Relaxed structures from a DFT study of gaseous HfF(NMe2)3; name: tris(dimethylamido)fluorohafnium

They can include metastable forms and fragments. An ion may have rearranged or come apart. Learned potentials proposed many of the starting structures.

The neutral form of HfF(NMe2)3 (6 C, 1 F, 18 H, 1 Hf and 3 N atoms, singlet), relaxed in ωB97X-D3(BJ):
29
pbc="F F F"
Hf -0.516 0.336 -0.464
F -1.821 1.188 -1.646
C -0.121 -2.837 -0.52
N -0.907 -1.648 -0.281
C -2.274 -1.925 0.122
H -0.036 -3.462 0.391
H 0.898 -2.561 -0.834
H -0.563 -3.471 -1.314
H -2.828 -2.506 -0.641
H -2.322 -2.486 1.076
H -2.835 -0.982 0.276
C -0.437 2.617 1.37
N -0.569 1.171 1.386
C -0.757 0.622 2.71
H -1.33 3.125 1.781
H 0.445 2.961 1.945
H -0.307 2.985 0.333
H -0.861 -0.473 2.656
H -1.665 1.027 3.199
H 0.102 0.846 3.373
C 2.584 1.097 -0.664
N 1.361 0.552 -1.208
C 1.481 0.116 -2.588
H 3.402 0.35 -0.664
H 2.939 1.973 -1.243
H 2.425 1.42 0.377
H 1.771 0.942 -3.266
H 2.225 -0.697 -2.705
H 0.515 -0.278 -2.958

The cation of HfF(NMe2)3 (6 C, 1 F, 18 H, 1 Hf and 3 N atoms, charge +1, doublet), relaxed in ωB97X-D3(BJ):
29
pbc="F F F"
Hf 0.884 0.365 -0.002
F 2.186 1.77 -0.095
C 1.502 -0.398 -2.796
N 0.761 -0.818 -1.605
C 0.073 -2.089 -1.779
H 2.272 -1.14 -3.069
H 0.827 -0.267 -3.658
H 2.016 0.563 -2.619
H -0.653 -2.034 -2.609
H 0.785 -2.902 -2.002
H -0.476 -2.366 -0.865
C -1.136 2.865 -0.372
N -1.041 1.438 -0.179
C -2.294 0.73 -0.112
H -1.645 3.074 -1.331
H -0.141 3.33 -0.376
H -1.755 3.312 0.427
H -2.875 1.089 0.758
H -2.894 0.933 -1.017
H -2.132 -0.352 -0.014
C 1.283 0.197 2.895
N 0.645 -0.505 1.779
C -0.009 -1.74 2.182
H 2.057 -0.429 3.371
H 0.543 0.478 3.664
H 1.776 1.123 2.548
H -0.797 -1.543 2.931
H 0.713 -2.446 2.626
H -0.476 -2.237 1.318

The anion of HfF(NMe2)3 (6 C, 1 F, 18 H, 1 Hf and 3 N atoms, charge -1, doublet), relaxed in ωB97X-D3(BJ):
29
pbc="F F F"
Hf -0.538 0.552 -0.813
F -0.647 2.337 -1.732
C -1.769 -1.898 0.789
N -0.75 -1.461 -0.136
C -0.118 -2.601 -0.755
H -2.534 -2.542 0.298
H -2.297 -1.036 1.224
H -1.346 -2.497 1.63
H 0.411 -3.245 -0.013
H -0.852 -3.258 -1.274
H 0.621 -2.279 -1.505
C -0.622 0.851 2.321
N -1.087 1.344 1.049
C -1.805 2.59 1.188
H 0.045 1.58 2.836
H -1.458 0.637 3.025
H -0.056 -0.085 2.188
H -2.116 2.969 0.202
H -1.184 3.381 1.666
H -2.718 2.48 1.814
C 2.44 -0.441 -0.583
N 1.46 0.256 -1.377
C 2.062 0.928 -2.505
H 2.965 -1.237 -1.16
H 3.231 0.241 -0.197
H 1.961 -0.924 0.284
H 2.842 1.658 -2.19
H 2.555 0.215 -3.203
H 1.302 1.486 -3.073
